Relaxed structures: Ir(001) on BaO(001) (rock salt structure)

The metal film is strained to fit the substrate, and the learned potential PET-MAD placed it. DFT then relaxed the substrate's upper half and the film's two nearest planes, with the rest of the film rigid.

The substrate's slab alone (15 Ba and 15 O atoms), relaxed in r2SCAN+rVV10:
30
Lattice="3.9016 7.8033 0 -7.8033 3.9016 0 0 0 25.3104" pbc="T T F"
Ba -1.952 1.947 5.5
Ba -5.854 5.848 5.5
Ba -1.952 5.848 5.5
Ba 1.949 5.848 5.5
Ba -1.952 9.75 5.5
O -3.928 3.886 5.596
O -0.027 3.886 5.596
O -3.928 7.787 5.596
O -0.027 7.787 5.596
O 3.875 7.787 5.596
Ba 0 0 8.231
O -1.951 1.951 8.231
Ba -3.902 3.902 8.231
Ba 0 3.902 8.231
O -5.853 5.852 8.231
O -1.951 5.852 8.231
O 1.951 5.852 8.231
Ba -3.902 7.803 8.231
Ba 0 7.803 8.231
O -1.951 9.754 8.231
O -3.925 3.911 10.898
O -0.032 3.885 10.863
Ba 1.946 5.848 10.936
O -3.926 7.797 10.865
O -0.026 7.811 10.864
O 3.86 7.793 10.864
Ba -1.956 1.948 10.988
Ba -5.852 5.86 10.988
Ba -1.951 5.856 10.959
Ba -1.959 9.755 10.977

The substrate's slab alone (15 Ba and 15 O atoms), relaxed in r2SCAN+rVV10:
30
Lattice="3.9016 7.8033 0 -7.8033 3.9016 0 0 0 25.3104" pbc="T T F"
Ba -1.952 1.947 5.5
Ba -5.854 5.848 5.5
Ba -1.952 5.848 5.5
Ba 1.949 5.848 5.5
Ba -1.952 9.75 5.5
O -3.928 3.886 5.596
O -0.027 3.886 5.596
O -3.928 7.787 5.596
O -0.027 7.787 5.596
O 3.875 7.787 5.596
Ba 0 0 8.231
O -1.951 1.951 8.231
Ba -3.902 3.902 8.231
Ba 0 3.902 8.231
O -5.853 5.852 8.231
O -1.951 5.852 8.231
O 1.951 5.852 8.231
Ba -3.902 7.803 8.231
Ba 0 7.803 8.231
O -1.951 9.754 8.231
O -7.78 3.908 10.861
O -3.879 3.908 10.861
O 0.023 3.908 10.861
O -3.879 7.81 10.861
O 0.023 7.81 10.861
Ba -1.954 1.951 10.954
Ba -5.855 5.853 10.954
Ba -1.954 5.853 10.954
Ba 1.948 5.853 10.954
Ba -1.954 9.755 10.954

The strained film alone (40 Ir atoms), relaxed in r2SCAN+rVV10:
40
Lattice="3.9016 7.8033 0 -7.8033 3.9016 0 0 0 25.3104" pbc="T T F"
Ir 1.132 2.92 13.344
Ir -1.6 3.31 13.344
Ir -4.331 3.7 13.344
Ir -7.062 4.09 13.344
Ir 1.522 5.651 13.344
Ir -1.209 6.041 13.344
Ir -3.941 6.431 13.344
Ir 1.912 8.382 13.344
Ir -0.819 8.772 13.344
Ir -3.551 9.162 13.344
Ir -0.428 1.749 15.13
Ir -3.16 2.139 15.13
Ir -0.038 4.48 15.129
Ir -2.769 4.87 15.13
Ir -5.501 5.26 15.13
Ir 3.083 6.821 15.13
Ir 0.352 7.211 15.13
Ir -2.379 7.601 15.13
Ir -5.11 7.991 15.13
Ir -1.989 10.332 15.13
Ir 1.132 2.92 17.04
Ir -1.599 3.31 17.04
Ir -4.33 3.7 17.04
Ir -7.061 4.09 17.04
Ir 1.523 5.651 17.04
Ir -1.209 6.041 17.04
Ir -3.94 6.431 17.04
Ir 1.913 8.382 17.04
Ir -0.818 8.772 17.04
Ir -3.55 9.163 17.04
Ir -0.428 1.749 18.957
Ir -3.159 2.14 18.957
Ir -0.038 4.481 18.957
Ir -2.769 4.871 18.957
Ir -5.5 5.261 18.957
Ir 3.083 6.822 18.957
Ir 0.352 7.212 18.957
Ir -2.379 7.602 18.957
Ir -5.11 7.992 18.957
Ir -1.989 10.333 18.957
